Relaxed structures from a DFT study of Ga at the Σ7 (321)[-111] symmetric tilt grain boundary in fcc Al

They can include metastable forms and reference structures, such as a clean host or a free molecule. Learned potentials proposed many of the starting structures, and made any amorphous part.

A periodic cell (Al207Ga), relaxed in r2SCAN with the first 28 atoms held:
208
Lattice="9.2253 -4.3147 0 9.2253 8.6294 0 0 0 28.6391" pbc="T T T"
Al 3.16 0 0.498
Al 10.078 0 0.498
Al 7.772 4.315 0.498
Al 14.691 4.314 0.498
Al 10.19 -2.713 0.655
Al 7.884 1.602 0.655
Al 14.803 1.602 0.655
Al 12.497 5.917 0.655
Al 7.652 -1.274 1.023
Al 5.346 3.041 1.023
Al 12.265 3.041 1.023
Al 9.959 7.356 1.023
Al 5.524 0.343 1.956
Al 12.442 0.342 1.956
Al 10.136 4.657 1.956
Al 17.055 4.657 1.956
Al 3.689 -1.026 26.801
Al 10.607 -1.027 26.801
Al 8.301 3.288 26.801
Al 15.22 3.288 26.801
Al 6.038 -2.318 27.451
Al 3.732 1.997 27.451
Al 10.65 1.996 27.451
Al 8.344 6.311 27.451
Al 5.859 0.366 27.942
Al 12.777 0.365 27.942
Al 10.471 4.68 27.942
Al 17.39 4.68 27.942
Al 5.513 -2.418 2.426
Al 3.207 1.897 2.426
Al 10.126 1.897 2.428
Al 7.82 6.212 2.426
Al 3.194 -0.973 2.989
Al 10.113 -0.974 2.989
Al 7.807 3.342 2.99
Al 14.726 3.341 2.989
Al 0.922 0.582 3.421
Al 7.841 0.582 3.422
Al 5.535 4.897 3.421
Al 12.453 4.897 3.421
Al 7.825 -2.149 4.004
Al 5.52 2.166 4.004
Al 12.438 2.166 4.005
Al 10.132 6.48 4.005
Al 5.516 -0.612 4.576
Al 12.436 -0.611 4.577
Al 10.13 3.704 4.579
Al 17.05 3.704 4.577
Al 3.209 0.916 5.082
Al 10.128 0.918 5.084
Al 7.824 5.232 5.083
Al 14.741 5.231 5.083
Al 10.127 -1.868 5.628
Al 7.822 2.447 5.63
Al 14.74 2.448 5.628
Al 12.433 6.762 5.629
Al 5.525 4.003 6.15
Al 0.911 -0.311 6.153
Al 7.83 -0.312 6.152
Al 12.443 4.003 6.153
Al 7.818 -3.088 6.693
Al 5.512 1.226 6.693
Al 12.431 1.228 6.694
Al 10.126 5.542 6.697
Al 5.518 -1.549 7.228
Al 3.213 2.765 7.226
Al 10.133 2.766 7.231
Al 7.827 7.082 7.228
Al 3.21 -0.013 7.767
Al 10.129 -0.012 7.769
Al 7.826 4.304 7.768
Al 14.742 4.304 7.768
Al 10.126 -2.792 8.299
Al 7.824 1.521 8.298
Al 14.743 1.523 8.296
Al 12.433 5.837 8.302
Al 7.833 -1.25 8.838
Al 5.532 3.064 8.833
Al 12.446 3.065 8.84
Al 10.14 7.383 8.842
Al 5.511 0.285 9.38
Al 12.435 0.287 9.373
Al 10.126 4.601 9.387
Al 17.043 4.602 9.383
Al 5.515 -2.454 9.886
Al 3.213 1.858 9.879
Al 10.131 1.856 9.893
Al 7.827 6.177 9.886
Al 3.226 -0.947 10.459
Al 10.151 -0.948 10.462
Al 7.847 3.365 10.456
Al 14.762 3.367 10.455
Al 7.808 0.573 10.947
Al 5.512 4.893 10.941
Al 0.884 0.586 10.959
Al 12.416 4.887 10.957
Al 7.827 -2.177 11.502
Al 5.527 2.135 11.495
Al 12.435 2.13 11.506
Al 10.134 6.455 11.509
Al 5.485 -0.572 12.234
Al 12.45 -0.582 12.185
Al 17.035 3.744 12.246
Al 10.119 3.727 12.254
Al 3.209 1.014 12.477
Al 10.141 0.965 12.502
Al 7.834 5.311 12.476
Al 14.745 5.312 12.475
Al 7.792 2.288 13.125
Al 14.709 2.293 13.116
Al 12.396 6.607 13.135
Al 10.099 -1.975 13.156
Al 1.039 -0.374 13.621
Al 7.904 -0.401 13.605
Al 5.654 3.917 13.616
Al 12.57 3.91 13.627
Al 3.719 -0.009 14.82
Ga 10.691 0.019 14.843
Al 8.333 4.296 14.824
Al 15.257 4.292 14.82
Al 5.902 -1.624 14.98
Al 3.627 2.709 14.967
Al 10.534 2.712 14.995
Al 8.239 7.017 14.977
Al 8.449 -3.048 15.343
Al 6.153 1.263 15.337
Al 13.106 1.283 15.334
Al 10.764 5.582 15.344
Al 1.363 -0.345 16.277
Al 8.277 -0.347 16.262
Al 5.976 3.966 16.278
Al 12.897 3.969 16.28
Al 10.592 -1.901 16.736
Al 8.288 2.405 16.754
Al 15.223 2.41 16.758
Al 12.9 6.723 16.751
Al 3.688 0.973 17.302
Al 10.607 0.964 17.315
Al 8.312 5.279 17.31
Al 15.228 5.281 17.308
Al 5.964 -0.593 17.741
Al 12.888 -0.593 17.746
Al 10.581 3.719 17.745
Al 17.502 3.723 17.747
Al 8.292 -2.171 18.319
Al 5.984 2.137 18.325
Al 12.904 2.136 18.322
Al 10.599 6.454 18.327
Al 1.371 0.6 18.895
Al 8.288 0.595 18.894
Al 5.987 4.912 18.898
Al 12.904 4.911 18.898
Al 3.68 -0.929 19.405
Al 10.597 -0.932 19.4
Al 8.294 3.382 19.408
Al 15.212 3.385 19.408
Al 5.989 -2.458 19.95
Al 3.68 1.856 19.948
Al 10.6 1.857 19.954
Al 8.296 6.17 19.951
Al 5.978 0.297 20.474
Al 12.898 0.297 20.475
Al 10.593 4.612 20.476
Al 17.51 4.612 20.475
Al 8.299 -1.244 21.015
Al 5.993 3.071 21.017
Al 12.911 3.072 21.016
Al 10.605 7.387 21.016
Al 10.598 -2.785 21.549
Al 12.905 5.846 21.549
Al 8.293 1.529 21.551
Al 15.213 1.53 21.55
Al 3.682 -0.009 22.09
Al 10.601 -0.01 22.09
Al 8.296 4.305 22.091
Al 15.215 4.306 22.091
Al 5.991 -1.545 22.624
Al 3.684 2.769 22.623
Al 10.604 2.769 22.625
Al 8.297 7.084 22.624
Al 8.284 -3.088 23.162
Al 5.978 1.226 23.161
Al 12.897 1.227 23.162
Al 10.591 5.542 23.161
Al 1.385 -0.312 23.709
Al 8.304 -0.311 23.709
Al 5.998 4.004 23.709
Al 12.917 4.003 23.709
Al 10.603 -1.888 24.209
Al 8.296 2.426 24.207
Al 15.216 2.428 24.208
Al 12.909 6.742 24.207
Al 3.667 0.922 24.782
Al 10.586 0.922 24.781
Al 8.279 5.237 24.781
Al 15.199 5.237 24.782
Al 6.014 -0.602 25.277
Al 12.933 -0.602 25.276
Al 10.626 3.713 25.277
Al 17.545 3.713 25.277
Al 8.3 -2.168 25.829
Al 5.994 2.146 25.828
Al 12.913 2.147 25.829
Al 10.607 6.463 25.828
Al 1.395 0.541 26.573
Al 8.314 0.542 26.572
Al 6.008 4.856 26.573
Al 12.926 4.856 26.574

A periodic cell (Al207Ga), relaxed in r2SCAN with the first 28 atoms held:
208
Lattice="9.2253 -4.3147 0 9.2253 8.6294 0 0 0 28.6391" pbc="T T T"
Al 3.16 0 0.498
Al 10.078 0 0.498
Al 7.772 4.315 0.498
Al 14.691 4.314 0.498
Al 10.19 -2.713 0.655
Al 7.884 1.602 0.655
Al 14.803 1.602 0.655
Al 12.497 5.917 0.655
Al 7.652 -1.274 1.023
Al 5.346 3.041 1.023
Al 12.265 3.041 1.023
Al 9.959 7.356 1.023
Al 5.524 0.343 1.956
Al 12.442 0.342 1.956
Al 10.136 4.657 1.956
Al 17.055 4.657 1.956
Al 3.689 -1.026 26.801
Al 10.607 -1.027 26.801
Al 8.301 3.288 26.801
Al 15.22 3.288 26.801
Al 6.038 -2.318 27.451
Al 3.732 1.997 27.451
Al 10.65 1.996 27.451
Al 8.344 6.311 27.451
Al 5.859 0.366 27.942
Al 12.777 0.365 27.942
Al 10.471 4.68 27.942
Al 17.39 4.68 27.942
Al 5.51 -2.415 2.425
Al 3.204 1.899 2.427
Al 10.122 1.9 2.426
Al 7.816 6.214 2.426
Al 3.191 -0.969 2.99
Al 10.109 -0.97 2.989
Al 7.802 3.345 2.989
Al 14.722 3.345 2.989
Al 0.918 0.588 3.422
Al 7.837 0.588 3.422
Al 5.53 4.902 3.423
Al 12.449 4.903 3.422
Al 7.82 -2.144 4.003
Al 5.513 2.171 4.005
Al 12.432 2.171 4.003
Al 10.126 6.486 4.003
Al 5.51 -0.604 4.577
Al 12.429 -0.605 4.578
Al 10.122 3.71 4.575
Al 17.042 3.71 4.576
Al 3.202 0.925 5.085
Al 10.121 0.924 5.083
Al 7.814 5.239 5.083
Al 14.734 5.24 5.082
Al 10.119 -1.858 5.629
Al 7.811 2.456 5.629
Al 14.731 2.455 5.628
Al 12.425 6.772 5.629
Al 12.433 4.014 6.149
Al 0.902 -0.301 6.152
Al 7.82 -0.301 6.15
Al 5.514 4.012 6.154
Al 7.809 -3.077 6.693
Al 5.5 1.238 6.697
Al 12.421 1.237 6.694
Al 10.114 5.552 6.692
Al 5.507 -1.536 7.227
Al 3.2 2.777 7.233
Al 10.12 2.778 7.225
Al 7.814 7.092 7.226
Al 3.198 0.004 7.773
Al 10.117 0.002 7.769
Al 7.811 4.316 7.767
Al 14.73 4.316 7.764
Al 10.113 -2.776 8.301
Al 7.807 1.536 8.299
Al 14.727 1.534 8.298
Al 12.419 5.852 8.297
Al 7.819 -1.234 8.833
Al 5.511 3.077 8.844
Al 12.434 3.082 8.832
Al 10.127 7.393 8.834
Al 5.495 0.301 9.389
Al 12.415 0.301 9.386
Al 10.11 4.616 9.382
Al 17.028 4.614 9.378
Al 5.495 -2.439 9.88
Al 3.189 1.88 9.898
Al 10.117 1.88 9.879
Al 7.808 6.189 9.884
Al 3.214 -0.925 10.467
Al 10.133 -0.924 10.464
Al 7.828 3.383 10.457
Al 14.749 3.382 10.453
Al 0.865 0.586 10.942
Al 12.404 4.909 10.948
Al 7.792 0.594 10.951
Al 5.48 4.904 10.952
Al 7.789 -2.157 11.483
Al 5.494 2.157 11.51
Al 12.428 2.165 11.491
Al 10.115 6.475 11.499
Al 17.017 3.754 12.244
Al 5.483 -0.548 12.26
Al 12.394 -0.541 12.277
Al 10.105 3.776 12.255
Al 3.18 1.032 12.495
Al 10.124 1.055 12.475
Al 7.813 5.328 12.477
Al 14.733 5.329 12.475
Ga 9.977 -2.09 13.136
Al 7.763 2.311 13.118
Al 14.684 2.302 13.123
Al 12.383 6.613 13.124
Al 1.028 -0.404 13.637
Al 7.957 -0.367 13.614
Al 5.647 3.941 13.623
Al 12.561 3.926 13.624
Al 10.659 -0.086 14.767
Al 3.738 -0.021 14.816
Al 8.353 4.29 14.816
Al 15.261 4.294 14.813
Al 5.946 -1.621 14.976
Al 3.671 2.69 15.02
Al 10.545 2.667 14.976
Al 8.231 7.003 14.982
Al 10.772 5.566 15.347
Al 8.445 -3.083 15.434
Al 13.067 1.248 15.356
Al 6.17 1.251 15.351
Al 1.381 -0.361 16.285
Al 8.308 -0.361 16.267
Al 5.994 3.956 16.278
Al 12.908 3.954 16.276
Al 8.309 2.393 16.747
Al 15.221 2.394 16.745
Al 12.921 6.708 16.744
Al 10.626 -1.92 16.761
Al 3.715 0.944 17.317
Al 10.638 0.943 17.279
Al 8.323 5.266 17.307
Al 15.239 5.265 17.309
Al 5.988 -0.608 17.742
Al 10.594 3.705 17.743
Al 12.909 -0.609 17.759
Al 17.513 3.7 17.759
Al 8.307 -2.187 18.33
Al 6.004 2.125 18.327
Al 12.918 2.126 18.325
Al 10.614 6.439 18.326
Al 1.387 0.585 18.903
Al 8.31 0.585 18.891
Al 6 4.903 18.898
Al 12.915 4.901 18.897
Al 3.695 -0.945 19.407
Al 10.614 -0.94 19.405
Al 8.307 3.372 19.404
Al 15.223 3.372 19.405
Al 6.001 -2.471 19.95
Al 10.614 1.842 19.94
Al 3.697 1.843 19.955
Al 8.308 6.157 19.953
Al 5.994 0.286 20.475
Al 12.911 0.287 20.477
Al 10.604 4.599 20.475
Al 17.523 4.601 20.478
Al 8.311 -1.251 21.018
Al 6.005 3.062 21.018
Al 12.921 3.061 21.017
Al 10.616 7.375 21.019
Al 8.305 1.521 21.548
Al 10.61 -2.793 21.552
Al 15.222 1.522 21.551
Al 12.916 5.835 21.551
Al 3.693 -0.018 22.092
Al 10.612 -0.017 22.091
Al 8.306 4.296 22.092
Al 15.224 4.297 22.09
Al 6 -1.553 22.624
Al 3.694 2.762 22.625
Al 10.612 2.761 22.622
Al 8.306 7.077 22.625
Al 8.292 -3.094 23.163
Al 5.987 1.221 23.162
Al 12.905 1.221 23.163
Al 10.598 5.534 23.163
Al 1.392 -0.317 23.71
Al 8.312 -0.317 23.71
Al 6.005 3.998 23.709
Al 12.924 3.998 23.71
Al 10.609 -1.893 24.209
Al 8.303 2.421 24.208
Al 15.222 2.422 24.209
Al 12.916 6.736 24.209
Al 3.672 0.918 24.782
Al 10.591 0.918 24.781
Al 8.285 5.232 24.781
Al 15.204 5.232 24.781
Al 6.018 -0.605 25.276
Al 12.937 -0.604 25.277
Al 10.63 3.71 25.276
Al 17.55 3.71 25.277
Al 8.303 -2.171 25.829
Al 5.997 2.144 25.829
Al 12.916 2.144 25.829
Al 10.61 6.458 25.829
Al 1.396 0.54 26.574
Al 8.315 0.541 26.573
Al 6.009 4.856 26.573
Al 12.928 4.855 26.574

A periodic cell (Al207Ga), relaxed in r2SCAN with the first 28 atoms held:
208
Lattice="9.2253 -4.3147 0 9.2253 8.6294 0 0 0 28.6391" pbc="T T T"
Al 3.16 0 0.498
Al 10.078 0 0.498
Al 7.772 4.315 0.498
Al 14.691 4.314 0.498
Al 10.19 -2.713 0.655
Al 7.884 1.602 0.655
Al 14.803 1.602 0.655
Al 12.497 5.917 0.655
Al 7.652 -1.274 1.023
Al 5.346 3.041 1.023
Al 12.265 3.041 1.023
Al 9.959 7.356 1.023
Al 5.524 0.343 1.956
Al 12.442 0.342 1.956
Al 10.136 4.657 1.956
Al 17.055 4.657 1.956
Al 3.689 -1.026 26.801
Al 10.607 -1.027 26.801
Al 8.301 3.288 26.801
Al 15.22 3.288 26.801
Al 6.038 -2.318 27.451
Al 3.732 1.997 27.451
Al 10.65 1.996 27.451
Al 8.344 6.311 27.451
Al 5.859 0.366 27.942
Al 12.777 0.365 27.942
Al 10.471 4.68 27.942
Al 17.39 4.68 27.942
Al 5.51 -2.417 2.426
Al 3.204 1.898 2.427
Al 10.124 1.899 2.428
Al 7.817 6.213 2.426
Al 3.191 -0.973 2.988
Al 10.109 -0.972 2.989
Al 7.804 3.344 2.989
Al 14.723 3.343 2.989
Al 0.918 0.584 3.422
Al 7.838 0.585 3.422
Al 5.531 4.9 3.423
Al 12.449 4.9 3.421
Al 7.821 -2.146 4.003
Al 5.515 2.169 4.005
Al 12.433 2.167 4.004
Al 10.127 6.483 4.004
Al 5.511 -0.608 4.576
Al 12.43 -0.608 4.578
Al 10.124 3.707 4.577
Al 17.043 3.706 4.577
Al 3.202 0.92 5.084
Al 10.122 0.92 5.084
Al 7.816 5.236 5.083
Al 14.735 5.235 5.082
Al 10.12 -1.863 5.63
Al 7.814 2.452 5.628
Al 14.733 2.45 5.63
Al 12.425 6.766 5.628
Al 0.903 -0.306 6.152
Al 7.823 -0.307 6.151
Al 5.516 4.007 6.154
Al 12.435 4.008 6.152
Al 7.809 -3.083 6.693
Al 5.502 1.232 6.692
Al 12.423 1.231 6.696
Al 10.116 5.548 6.695
Al 5.51 -1.543 7.226
Al 3.203 2.771 7.23
Al 10.124 2.773 7.227
Al 7.816 7.086 7.228
Al 3.199 -0.004 7.767
Al 10.118 -0.005 7.772
Al 7.814 4.311 7.768
Al 14.731 4.308 7.767
Al 10.116 -2.786 8.304
Al 7.811 1.531 8.293
Al 14.73 1.527 8.3
Al 12.421 5.843 8.297
Al 7.82 -1.243 8.835
Al 5.516 3.07 8.839
Al 12.436 3.072 8.837
Al 10.127 7.389 8.838
Al 5.496 0.294 9.379
Al 12.42 0.292 9.386
Al 10.113 4.608 9.385
Al 17.032 4.607 9.381
Al 5.502 -2.447 9.88
Al 3.197 1.869 9.89
Al 10.12 1.87 9.886
Al 7.812 6.183 9.884
Al 3.21 -0.938 10.454
Al 10.135 -0.941 10.464
Al 7.833 3.374 10.46
Al 14.751 3.375 10.456
Al 7.79 0.59 10.929
Al 12.405 4.898 10.949
Al 0.866 0.591 10.962
Al 5.489 4.895 10.955
Al 7.804 -2.163 11.498
Al 5.507 2.143 11.507
Al 12.428 2.147 11.502
Al 10.116 6.468 11.502
Al 5.467 -0.569 12.228
Al 12.409 -0.564 12.263
Al 10.104 3.749 12.252
Al 17.023 3.758 12.252
Al 3.192 1.014 12.482
Al 10.126 1.003 12.477
Al 7.822 5.323 12.475
Al 14.731 5.323 12.475
Al 7.776 2.285 13.13
Al 14.7 2.3 13.12
Al 12.373 6.608 13.122
Al 10.051 -2.006 13.156
Al 1.026 -0.383 13.632
Ga 7.913 -0.38 13.597
Al 5.661 3.921 13.626
Al 12.567 3.925 13.624
Al 3.748 -0.029 14.811
Al 10.723 -0.006 14.814
Al 8.346 4.286 14.814
Al 15.262 4.297 14.815
Al 5.953 -1.619 14.98
Al 3.649 2.686 14.987
Al 10.546 2.691 14.981
Al 8.233 6.997 14.978
Al 13.108 1.274 15.346
Al 10.769 5.571 15.347
Al 8.459 -3.109 15.417
Al 6.129 1.271 15.417
Al 8.3 -0.361 16.234
Al 1.389 -0.365 16.283
Al 5.991 3.974 16.285
Al 12.906 3.963 16.279
Al 10.61 -1.913 16.729
Al 8.3 2.392 16.743
Al 12.922 6.71 16.748
Al 15.227 2.41 16.759
Al 3.708 0.956 17.307
Al 10.619 0.956 17.304
Al 8.322 5.272 17.305
Al 15.239 5.269 17.312
Al 5.991 -0.603 17.735
Al 12.894 -0.598 17.741
Al 10.589 3.71 17.745
Al 17.516 3.708 17.755
Al 8.307 -2.179 18.32
Al 5.995 2.136 18.33
Al 12.913 2.133 18.326
Al 10.611 6.445 18.329
Al 1.384 0.594 18.895
Al 8.301 0.587 18.888
Al 5.994 4.908 18.901
Al 12.913 4.905 18.9
Al 3.694 -0.937 19.404
Al 10.608 -0.938 19.399
Al 8.304 3.376 19.404
Al 15.222 3.378 19.411
Al 6 -2.465 19.95
Al 10.609 1.848 19.948
Al 3.692 1.851 19.947
Al 8.305 6.162 19.952
Al 5.989 0.291 20.474
Al 12.907 0.29 20.474
Al 10.601 4.604 20.477
Al 17.522 4.606 20.475
Al 8.308 -1.249 21.014
Al 6.002 3.066 21.017
Al 12.92 3.065 21.018
Al 10.615 7.382 21.016
Al 10.608 -2.789 21.549
Al 8.301 1.524 21.546
Al 15.22 1.524 21.552
Al 12.914 5.84 21.551
Al 3.692 -0.014 22.09
Al 10.61 -0.016 22.088
Al 8.304 4.299 22.091
Al 15.223 4.301 22.092
Al 5.997 -1.55 22.625
Al 3.691 2.765 22.623
Al 10.611 2.764 22.624
Al 8.305 7.079 22.624
Al 8.291 -3.092 23.161
Al 5.984 1.223 23.161
Al 12.903 1.223 23.163
Al 10.596 5.537 23.163
Al 1.392 -0.315 23.709
Al 8.31 -0.315 23.708
Al 6.004 4 23.709
Al 12.922 3.999 23.71
Al 10.608 -1.891 24.208
Al 8.301 2.423 24.207
Al 15.221 2.423 24.209
Al 12.914 6.739 24.208
Al 3.671 0.919 24.781
Al 10.59 0.919 24.781
Al 8.285 5.233 24.781
Al 15.203 5.234 24.782
Al 6.017 -0.603 25.277
Al 12.936 -0.605 25.276
Al 10.629 3.711 25.278
Al 17.549 3.711 25.276
Al 8.303 -2.169 25.828
Al 5.996 2.146 25.829
Al 12.915 2.146 25.829
Al 10.609 6.46 25.83
Al 1.397 0.542 26.573
Al 8.316 0.541 26.572
Al 6.01 4.855 26.572
Al 12.929 4.856 26.574

A periodic cell (Al207Ga), relaxed in r2SCAN with the first 28 atoms held:
208
Lattice="9.2253 -4.3147 0 9.2253 8.6294 0 0 0 28.6391" pbc="T T T"
Al 3.16 0 0.498
Al 10.078 0 0.498
Al 7.772 4.315 0.498
Al 14.691 4.314 0.498
Al 10.19 -2.713 0.655
Al 7.884 1.602 0.655
Al 14.803 1.602 0.655
Al 12.497 5.917 0.655
Al 7.652 -1.274 1.023
Al 5.346 3.041 1.023
Al 12.265 3.041 1.023
Al 9.959 7.356 1.023
Al 5.524 0.343 1.956
Al 12.442 0.342 1.956
Al 10.136 4.657 1.956
Al 17.055 4.657 1.956
Al 3.689 -1.026 26.801
Al 10.607 -1.027 26.801
Al 8.301 3.288 26.801
Al 15.22 3.288 26.801
Al 6.038 -2.318 27.451
Al 3.732 1.997 27.451
Al 10.65 1.996 27.451
Al 8.344 6.311 27.451
Al 5.859 0.366 27.942
Al 12.777 0.365 27.942
Al 10.471 4.68 27.942
Al 17.39 4.68 27.942
Al 5.514 -2.417 2.426
Al 3.207 1.898 2.426
Al 10.126 1.898 2.426
Al 7.82 6.213 2.426
Al 3.196 -0.973 2.988
Al 10.114 -0.973 2.989
Al 7.808 3.342 2.988
Al 14.727 3.342 2.988
Al 0.923 0.584 3.42
Al 7.841 0.584 3.42
Al 5.535 4.898 3.42
Al 12.454 4.898 3.42
Al 7.828 -2.147 4.003
Al 5.521 2.167 4.003
Al 12.44 2.167 4.003
Al 10.133 6.482 4.002
Al 5.519 -0.609 4.575
Al 12.438 -0.609 4.575
Al 10.131 3.706 4.575
Al 17.05 3.705 4.575
Al 3.212 0.919 5.081
Al 10.131 0.919 5.081
Al 7.824 5.234 5.081
Al 14.743 5.234 5.08
Al 10.13 -1.865 5.627
Al 7.824 2.45 5.627
Al 14.742 2.449 5.626
Al 12.436 6.765 5.625
Al 0.914 -0.308 6.149
Al 7.833 -0.309 6.15
Al 5.527 4.006 6.149
Al 12.445 4.006 6.149
Al 7.822 -3.084 6.692
Al 5.516 1.23 6.691
Al 12.434 1.23 6.692
Al 10.127 5.545 6.692
Al 5.523 -1.546 7.225
Al 3.217 2.769 7.225
Al 10.135 2.769 7.226
Al 7.829 7.085 7.225
Al 3.214 -0.007 7.763
Al 10.134 -0.007 7.766
Al 7.827 4.307 7.764
Al 14.746 4.308 7.763
Al 10.132 -2.788 8.297
Al 7.826 1.526 8.296
Al 14.743 1.526 8.294
Al 12.437 5.841 8.294
Al 7.839 -1.246 8.835
Al 5.532 3.069 8.833
Al 12.45 3.069 8.834
Al 10.143 7.385 8.834
Al 5.518 0.289 9.378
Al 12.435 0.291 9.379
Al 10.127 4.606 9.379
Al 17.049 4.605 9.38
Al 5.523 -2.448 9.881
Al 3.217 1.864 9.882
Al 10.135 1.864 9.885
Al 7.827 6.18 9.881
Al 3.235 -0.942 10.45
Al 14.766 3.375 10.446
Al 10.155 -0.944 10.455
Al 7.847 3.371 10.454
Al 7.816 0.579 10.948
Al 5.505 4.894 10.946
Al 12.423 4.899 10.942
Al 0.893 0.584 10.951
Al 7.834 -2.171 11.502
Al 5.528 2.137 11.495
Al 12.442 2.148 11.498
Al 10.134 6.461 11.497
Al 5.515 -0.567 12.245
Al 12.435 -0.576 12.226
Al 10.119 3.748 12.236
Al 17.041 3.75 12.24
Al 3.224 0.995 12.473
Al 10.148 0.997 12.479
Al 7.834 5.321 12.472
Al 14.754 5.32 12.47
Al 10.11 -2.009 13.135
Al 7.802 2.29 13.122
Al 14.711 2.308 13.104
Al 12.401 6.622 13.111
Al 1.039 -0.391 13.622
Al 7.97 -0.399 13.623
Al 5.671 3.905 13.608
Al 12.569 3.947 13.61
Al 3.731 -0.029 14.823
Al 10.683 0.002 14.832
Al 8.329 4.298 14.822
Al 15.258 4.295 14.82
Al 5.934 -1.621 14.981
Al 3.632 2.677 14.967
Al 10.531 2.707 14.972
Al 8.229 7.013 14.981
Al 8.462 -3.053 15.337
Al 6.162 1.254 15.328
Ga 13.122 1.259 15.28
Al 10.764 5.58 15.33
Al 1.366 -0.351 16.278
Al 8.288 -0.355 16.276
Al 5.974 3.948 16.278
Al 12.892 3.953 16.273
Al 10.604 -1.909 16.742
Al 12.903 6.709 16.749
Al 8.286 2.401 16.751
Al 15.203 2.404 16.756
Al 3.697 0.96 17.309
Al 10.599 0.961 17.328
Al 8.302 5.277 17.308
Al 15.224 5.274 17.311
Al 5.968 -0.599 17.742
Al 10.579 3.716 17.74
Al 17.497 3.718 17.743
Al 12.881 -0.6 17.757
Al 8.292 -2.18 18.325
Al 5.984 2.132 18.332
Al 12.897 2.138 18.347
Al 10.595 6.449 18.325
Al 1.371 0.595 18.896
Al 8.286 0.593 18.9
Al 5.978 4.909 18.895
Al 12.901 4.91 18.899
Al 3.678 -0.936 19.406
Al 10.594 -0.938 19.413
Al 8.29 3.382 19.407
Al 15.21 3.382 19.412
Al 5.988 -2.461 19.952
Al 3.68 1.851 19.953
Al 10.594 1.853 19.962
Al 8.291 6.167 19.95
Al 5.976 0.292 20.479
Al 12.894 0.292 20.484
Al 10.589 4.609 20.476
Al 17.51 4.608 20.476
Al 8.296 -1.246 21.02
Al 5.99 3.07 21.018
Al 12.909 3.071 21.022
Al 10.603 7.383 21.017
Al 10.598 -2.789 21.552
Al 8.289 1.528 21.553
Al 15.21 1.527 21.551
Al 12.903 5.842 21.551
Al 3.682 -0.013 22.093
Al 10.599 -0.013 22.096
Al 8.293 4.304 22.092
Al 15.213 4.304 22.093
Al 5.989 -1.548 22.626
Al 3.683 2.766 22.627
Al 10.601 2.768 22.628
Al 8.296 7.082 22.624
Al 8.283 -3.09 23.163
Al 5.976 1.225 23.164
Al 12.895 1.226 23.165
Al 10.589 5.54 23.163
Al 1.385 -0.313 23.71
Al 8.303 -0.313 23.711
Al 5.997 4.002 23.711
Al 12.916 4.003 23.712
Al 10.603 -1.89 24.209
Al 8.296 2.425 24.209
Al 15.215 2.426 24.209
Al 12.909 6.74 24.209
Al 3.667 0.92 24.783
Al 10.586 0.921 24.784
Al 8.279 5.236 24.783
Al 15.198 5.236 24.783
Al 6.013 -0.602 25.277
Al 12.932 -0.602 25.278
Al 10.625 3.713 25.278
Al 17.545 3.712 25.277
Al 8.301 -2.168 25.829
Al 5.994 2.146 25.829
Al 12.913 2.146 25.831
Al 10.607 6.461 25.829
Al 1.395 0.541 26.574
Al 8.314 0.542 26.572
Al 6.008 4.856 26.574
Al 12.926 4.856 26.573
